Relaxed surfaces of W10Ge10Si9 (Amm2)

Miller indices refer to the conventional cell with roughly a = 3.4 Å, b = 3.4 Å, c = 75.2 Å. A slab's termination, or an adsorbate's site, needn't be the most stable one. Unless it was free, the lattice is the bulk crystal's, which may come from another functional.

A (001) slab (10 Ge, 9 Si and 10 W atoms), relaxed in r2SCAN with the first 21 atoms held:
29
Lattice="3.3964 0 0 0 3.425 0 0 0 50.7308" pbc="T T F"
Ge 0 0 12.604
Ge 1.698 1.713 14.194
W 0 0 15.368
Si 1.698 0 17.259
Si 0 1.713 17.251
W 1.698 1.713 19.154
Ge 0 0 20.303
Ge 1.698 1.713 21.894
W 0 0 23.049
Si 1.698 0 24.944
Si 0 1.713 24.936
W 1.698 1.713 26.834
Ge 0 0 27.984
Ge 1.698 1.713 29.573
W 0 0 30.729
Si 1.698 0 32.621
Si 0 1.713 32.614
W 1.698 1.713 34.514
Ge 0 0 35.658
Ge 1.698 1.713 37.25
W 0 0 38.409
Ge 1.698 0 7.284
W 0 1.713 8.842
Si 1.698 0 9.765
W 1.698 1.713 11.496
Si 1.698 0 40.299
Si 0 1.713 40.292
W 1.698 1.713 42.163
Ge 0 0 43.233

A (001) slab with H added as an adsorbate (40 Ge, 1 H, 36 Si and 40 W atoms), relaxed in r2SCAN with the first 56 atoms held:
117
Lattice="0 6.8501 0 -6.7929 -3.425 0 0 0 50.7308" pbc="T T F"
Ge -3.396 0 6.248
Ge 0 0 6.248
Ge -3.396 3.425 6.248
Ge 0 3.425 6.248
W -5.095 -1.713 7.317
W -5.095 1.713 7.317
W -1.698 1.713 7.317
W -1.698 5.138 7.317
Si -3.396 -1.713 9.189
Si -5.095 0 9.181
Si -1.698 0 9.181
Si -3.396 1.713 9.189
Si 0 1.713 9.189
Si -5.095 3.425 9.181
Si -1.698 3.425 9.181
Si 0 5.138 9.189
W -3.396 0 11.071
W 0 0 11.071
W -3.396 3.425 11.071
W 0 3.425 11.071
Ge -5.095 -1.713 12.231
Ge -5.095 1.713 12.231
Ge -1.698 1.713 12.231
Ge -1.698 5.138 12.231
Ge -3.396 0 13.823
Ge 0 0 13.823
Ge -3.396 3.425 13.823
Ge 0 3.425 13.823
W -5.095 -1.713 14.967
W -5.095 1.713 14.967
W -1.698 1.713 14.967
W -1.698 5.138 14.967
Si -3.396 -1.713 16.867
Si -5.095 0 16.86
Si -1.698 0 16.86
Si -3.396 1.713 16.867
Si 0 1.713 16.867
Si -5.095 3.425 16.86
Si -1.698 3.425 16.86
Si 0 5.138 16.867
W -3.396 0 18.752
W 0 0 18.752
W -3.396 3.425 18.752
W 0 3.425 18.752
Ge -5.095 -1.713 19.907
Ge -5.095 1.713 19.907
Ge -1.698 1.713 19.907
Ge -1.698 5.138 19.907
Ge -3.396 0 21.497
Ge 0 0 21.497
Ge -3.396 3.425 21.497
Ge 0 3.425 21.497
W -5.095 -1.713 22.646
W -5.095 1.713 22.646
W -1.698 1.713 22.646
W -1.698 5.138 22.646
Si -3.396 -1.713 24.543
Si -5.095 0 24.537
Si -1.698 0 24.537
Si -3.396 1.713 24.543
Si 0 1.713 24.543
Si -5.095 3.425 24.537
Si -1.698 3.425 24.537
Si 0 5.138 24.543
W -3.396 0 26.431
W 0 0 26.431
W -3.396 3.425 26.431
W 0 3.425 26.431
Ge -5.095 -1.713 27.585
Ge -5.095 1.713 27.585
Ge -1.698 1.713 27.585
Ge -1.698 5.138 27.585
Ge -3.396 0 29.177
Ge 0 0 29.177
Ge -3.396 3.425 29.177
Ge 0 3.425 29.177
W -5.095 -1.713 30.326
W -5.095 1.713 30.326
W -1.698 1.713 30.326
W -1.698 5.138 30.326
Si -3.396 -1.713 32.231
Si -5.095 0 32.222
Si -1.698 0 32.222
Si -3.397 1.713 32.231
Si 0 1.713 32.231
Si -5.095 3.425 32.222
Si -1.698 3.425 32.222
Si 0 5.138 32.231
W -3.396 0 34.111
W -3.396 3.425 34.111
W 0 3.426 34.112
W 0 6.849 34.112
Ge -5.095 -1.713 35.297
Ge -5.095 1.713 35.3
Ge -1.698 1.713 35.297
Ge -1.698 5.138 35.3
Ge -3.396 0 36.879
Ge 0 0.003 36.885
Ge -3.396 3.425 36.879
Ge 0 3.422 36.885
W -5.09 -1.713 37.983
W -5.09 1.713 37.994
W -1.703 1.713 37.983
W -1.703 5.138 37.994
Si -5.101 0.003 39.725
Si -1.691 -0.003 39.725
Si -5.101 3.422 39.725
Si -1.691 3.428 39.725
W -3.439 -1.713 40.627
W -3.354 1.713 40.627
W 0 1.713 40.651
W 0 5.138 40.717
Ge -5.092 -0.006 42.215
Ge -1.701 0.006 42.215
Ge -5.092 3.432 42.215
Ge -1.701 3.419 42.215
H 0 1.713 42.393

A (001) slab with H added as an adsorbate (40 Ge, 1 H, 36 Si and 40 W atoms), relaxed in r2SCAN with the first 60 atoms held:
117
Lattice="0 6.8501 0 -6.7929 -3.425 0 0 0 50.7308" pbc="T T F"
Ge -5.095 0 6.043
Ge -1.698 0 6.043
Ge -5.095 3.425 6.043
Ge -1.698 3.425 6.043
W -3.396 -1.713 7.601
W -3.396 1.713 7.601
W 0 1.713 7.601
W 0 5.138 7.601
Si -5.095 0 8.524
Si -1.698 0 8.524
Si -5.095 3.425 8.524
Si -1.698 3.425 8.524
W -5.095 -1.713 10.256
W -5.095 1.713 10.256
W -1.698 1.713 10.256
W -1.698 5.138 10.256
Ge -3.396 0 11.354
Ge 0 0 11.354
Ge -3.396 3.425 11.354
Ge 0 3.425 11.354
Ge -5.095 -1.713 12.944
Ge -5.095 1.713 12.944
Ge -1.698 1.713 12.944
Ge -1.698 5.138 12.944
W -3.396 0 14.118
W 0 0 14.118
W -3.396 3.425 14.118
W 0 3.425 14.118
Si -3.396 -1.713 16.001
Si -5.095 0 16.009
Si -1.698 0 16.009
Si -3.396 1.713 16.001
Si 0 1.713 16.001
Si -5.095 3.425 16.009
Si -1.698 3.425 16.009
Si 0 5.138 16.001
W -5.095 -1.713 17.904
W -5.095 1.713 17.904
W -1.698 1.713 17.904
W -1.698 5.138 17.904
Ge -3.396 0 19.053
Ge 0 0 19.053
Ge -3.396 3.425 19.053
Ge 0 3.425 19.053
Ge -5.095 -1.713 20.644
Ge -5.095 1.713 20.644
Ge -1.698 1.713 20.644
Ge -1.698 5.138 20.644
W -3.396 0 21.799
W 0 0 21.799
W -3.396 3.425 21.799
W 0 3.425 21.799
Si -3.396 -1.713 23.686
Si -5.095 0 23.694
Si -1.698 0 23.694
Si -3.396 1.713 23.686
Si 0 1.713 23.686
Si -5.095 3.425 23.694
Si -1.698 3.425 23.694
Si 0 5.138 23.686
W -5.095 -1.713 25.583
W -5.095 1.713 25.583
W -1.698 1.712 25.583
W -1.698 5.138 25.583
Ge -3.396 0 26.733
Ge 0 0 26.734
Ge -3.396 3.425 26.733
Ge 0 3.425 26.733
Ge -5.095 -1.713 28.326
Ge -5.095 1.713 28.326
Ge -1.698 1.712 28.326
Ge -1.698 5.138 28.326
W -3.397 0 29.476
W 0 0 29.476
W -3.396 3.425 29.476
W 0 3.425 29.476
Si -3.396 -1.713 31.364
Si -5.095 0 31.371
Si -1.699 0 31.371
Si -3.396 1.713 31.364
Si 0 1.713 31.365
Si -5.094 3.425 31.371
Si -1.698 3.425 31.371
Si 0 5.137 31.365
W -5.094 -1.712 33.262
W -5.094 1.712 33.262
W -1.699 1.713 33.262
W -1.699 5.137 33.262
Ge -3.396 0 34.409
Ge 0 0 34.404
Ge -3.397 3.425 34.409
Ge 0 3.425 34.407
Ge -5.095 -1.713 36.005
Ge -5.095 1.713 36.005
Ge -1.698 1.712 36.005
Ge -1.698 5.138 36.005
W 0 0 37.149
W -3.4 0 37.16
W -3.392 3.425 37.16
W 0 3.425 37.16
Si -3.396 -1.713 39.041
Si -5.097 0 39.048
Si -1.699 0 39.046
Si -3.396 1.713 39.041
Si 0 1.707 39.037
Si -5.093 3.425 39.046
Si -1.696 3.425 39.048
Si 0 5.143 39.037
W -5.092 -1.719 40.911
W -5.092 1.719 40.911
W -1.701 1.706 40.911
W -1.701 5.144 40.911
Ge 0 3.425 41.925
Ge -3.379 0 42.014
Ge -3.414 3.425 42.014
Ge 0 0 42.082
H 0 0 43.619

A (001) slab with Cl added as an adsorbate (1 Cl, 40 Ge, 36 Si and 40 W atoms), relaxed in r2SCAN with the first 60 atoms held:
117
Lattice="0 6.8501 0 -6.7929 -3.425 0 0 0 50.7308" pbc="T T F"
Ge -5.095 0 6.043
Ge -1.698 0 6.043
Ge -5.095 3.425 6.043
Ge -1.698 3.425 6.043
W -3.396 -1.713 7.601
W -3.396 1.713 7.601
W 0 1.713 7.601
W 0 5.138 7.601
Si -5.095 0 8.524
Si -1.698 0 8.524
Si -5.095 3.425 8.524
Si -1.698 3.425 8.524
W -5.095 -1.713 10.256
W -5.095 1.713 10.256
W -1.698 1.713 10.256
W -1.698 5.138 10.256
Ge -3.396 0 11.354
Ge 0 0 11.354
Ge -3.396 3.425 11.354
Ge 0 3.425 11.354
Ge -5.095 -1.713 12.944
Ge -5.095 1.713 12.944
Ge -1.698 1.713 12.944
Ge -1.698 5.138 12.944
W -3.396 0 14.118
W 0 0 14.118
W -3.396 3.425 14.118
W 0 3.425 14.118
Si -3.396 -1.713 16.001
Si -5.095 0 16.009
Si -1.698 0 16.009
Si -3.396 1.713 16.001
Si 0 1.713 16.001
Si -5.095 3.425 16.009
Si -1.698 3.425 16.009
Si 0 5.138 16.001
W -5.095 -1.713 17.904
W -5.095 1.713 17.904
W -1.698 1.713 17.904
W -1.698 5.138 17.904
Ge -3.396 0 19.053
Ge 0 0 19.053
Ge -3.396 3.425 19.053
Ge 0 3.425 19.053
Ge -5.095 -1.713 20.644
Ge -5.095 1.713 20.644
Ge -1.698 1.713 20.644
Ge -1.698 5.138 20.644
W -3.396 0 21.799
W 0 0 21.799
W -3.396 3.425 21.799
W 0 3.425 21.799
Si -3.396 -1.713 23.686
Si -5.095 0 23.694
Si -1.698 0 23.694
Si -3.396 1.713 23.686
Si 0 1.713 23.686
Si -5.095 3.425 23.694
Si -1.698 3.425 23.694
Si 0 5.138 23.686
W -5.095 -1.713 25.584
W -5.095 1.713 25.584
W -1.698 1.713 25.584
W -1.698 5.138 25.584
Ge -3.396 0 26.735
Ge 0 0 26.735
Ge -3.396 3.425 26.735
Ge 0 3.425 26.735
Ge -5.095 -1.713 28.329
Ge -5.095 1.713 28.329
Ge -1.698 1.713 28.329
Ge -1.698 5.138 28.329
W -3.396 0 29.48
W 0 0 29.48
W -3.396 3.425 29.48
W 0 3.425 29.48
Si -3.396 -1.713 31.369
Si -5.095 0 31.376
Si -1.698 0 31.376
Si -3.396 1.713 31.369
Si 0 1.713 31.369
Si -5.095 3.425 31.376
Si -1.698 3.425 31.376
Si 0 5.138 31.369
W -5.095 -1.713 33.267
W -5.095 1.713 33.267
W -1.698 1.713 33.267
W -1.698 5.137 33.267
Ge -3.396 0 34.413
Ge 0 0 34.414
Ge -3.396 3.425 34.412
Ge 0 3.425 34.414
Ge -5.094 -1.712 36.012
Ge -5.094 1.712 36.012
Ge -1.699 1.712 36.012
Ge -1.699 5.138 36.012
W -6.789 0 37.166
W -3.396 0 37.167
W -0.003 0 37.166
W -3.396 3.425 37.16
Si -3.396 1.716 39.049
Si 0 1.713 39.047
Si -3.396 5.134 39.049
Si 0 5.138 39.047
Si -5.093 0 39.056
Si -1.7 0 39.056
Si -5.097 3.425 39.055
Si -1.696 3.425 39.055
W -5.104 -1.714 40.918
W -5.104 1.714 40.918
W -1.689 1.714 40.918
W -1.689 5.136 40.918
Ge -3.396 0 41.953
Ge -6.788 3.425 42.041
Ge -3.396 3.425 42.04
Ge -0.005 3.425 42.041
Cl -3.396 3.425 44.237

A (001) slab with Cl added as an adsorbate (1 Cl, 40 Ge, 36 Si and 40 W atoms), relaxed in r2SCAN with the first 56 atoms held:
117
Lattice="0 6.8501 0 -6.7929 -3.425 0 0 0 50.7308" pbc="T T F"
Ge -3.396 0 6.248
Ge 0 0 6.248
Ge -3.396 3.425 6.248
Ge 0 3.425 6.248
W -5.095 -1.713 7.317
W -5.095 1.713 7.317
W -1.698 1.713 7.317
W -1.698 5.138 7.317
Si -3.396 -1.713 9.189
Si -5.095 0 9.181
Si -1.698 0 9.181
Si -3.396 1.713 9.189
Si 0 1.713 9.189
Si -5.095 3.425 9.181
Si -1.698 3.425 9.181
Si 0 5.138 9.189
W -3.396 0 11.071
W 0 0 11.071
W -3.396 3.425 11.071
W 0 3.425 11.071
Ge -5.095 -1.713 12.231
Ge -5.095 1.713 12.231
Ge -1.698 1.713 12.231
Ge -1.698 5.138 12.231
Ge -3.396 0 13.823
Ge 0 0 13.823
Ge -3.396 3.425 13.823
Ge 0 3.425 13.823
W -5.095 -1.713 14.967
W -5.095 1.713 14.967
W -1.698 1.713 14.967
W -1.698 5.138 14.967
Si -3.396 -1.713 16.867
Si -5.095 0 16.86
Si -1.698 0 16.86
Si -3.396 1.713 16.867
Si 0 1.713 16.867
Si -5.095 3.425 16.86
Si -1.698 3.425 16.86
Si 0 5.138 16.867
W -3.396 0 18.752
W 0 0 18.752
W -3.396 3.425 18.752
W 0 3.425 18.752
Ge -5.095 -1.713 19.907
Ge -5.095 1.713 19.907
Ge -1.698 1.713 19.907
Ge -1.698 5.138 19.907
Ge -3.396 0 21.497
Ge 0 0 21.497
Ge -3.396 3.425 21.497
Ge 0 3.425 21.497
W -5.095 -1.713 22.646
W -5.095 1.713 22.646
W -1.698 1.713 22.646
W -1.698 5.138 22.646
Si -3.396 -1.713 24.543
Si -5.095 0 24.537
Si -1.698 0 24.537
Si -3.396 1.713 24.543
Si 0 1.713 24.543
Si -5.095 3.425 24.537
Si -1.698 3.425 24.537
Si 0 5.138 24.543
W -3.396 0 26.431
W 0 0 26.431
W -3.396 3.425 26.431
W 0 3.425 26.431
Ge -5.095 -1.712 27.586
Ge -5.095 1.712 27.586
Ge -1.698 1.713 27.586
Ge -1.698 5.138 27.586
Ge -3.397 0 29.178
Ge 0 0 29.178
Ge -3.397 3.425 29.178
Ge 0 3.425 29.178
W -5.095 -1.713 30.327
W -5.095 1.713 30.327
W -1.698 1.713 30.327
W -1.698 5.138 30.327
Si -3.396 -1.713 32.232
Si -5.095 0 32.223
Si -1.698 0 32.223
Si -3.396 1.713 32.232
Si 0 1.712 32.232
Si -5.095 3.425 32.223
Si -1.698 3.425 32.223
Si 0 5.138 32.232
W -3.393 0 34.112
W -0.001 0 34.114
W -3.395 3.425 34.114
W -0.003 3.425 34.112
Ge -5.095 -1.712 35.293
Ge -5.095 1.712 35.293
Ge -1.698 1.713 35.305
Ge -1.698 5.138 35.305
Ge -3.376 0 36.879
Ge -0.001 0 36.887
Ge -3.396 3.425 36.887
Ge -0.02 3.425 36.879
W -5.095 -1.677 37.974
W -5.095 1.677 37.974
W -1.698 1.713 38.012
W -1.698 5.138 38.012
Si -5.095 3.425 39.626
Si -5.095 0 39.749
Si -1.708 0 39.765
Si -1.689 3.425 39.765
W -6.76 -1.753 40.636
W -6.76 1.753 40.636
W -3.429 1.753 40.636
W -3.429 5.097 40.636
Ge -5.095 3.425 42.113
Ge -5.095 0 42.32
Ge -2.005 0 42.269
Ge -1.391 3.425 42.269
Cl -5.095 3.425 44.318
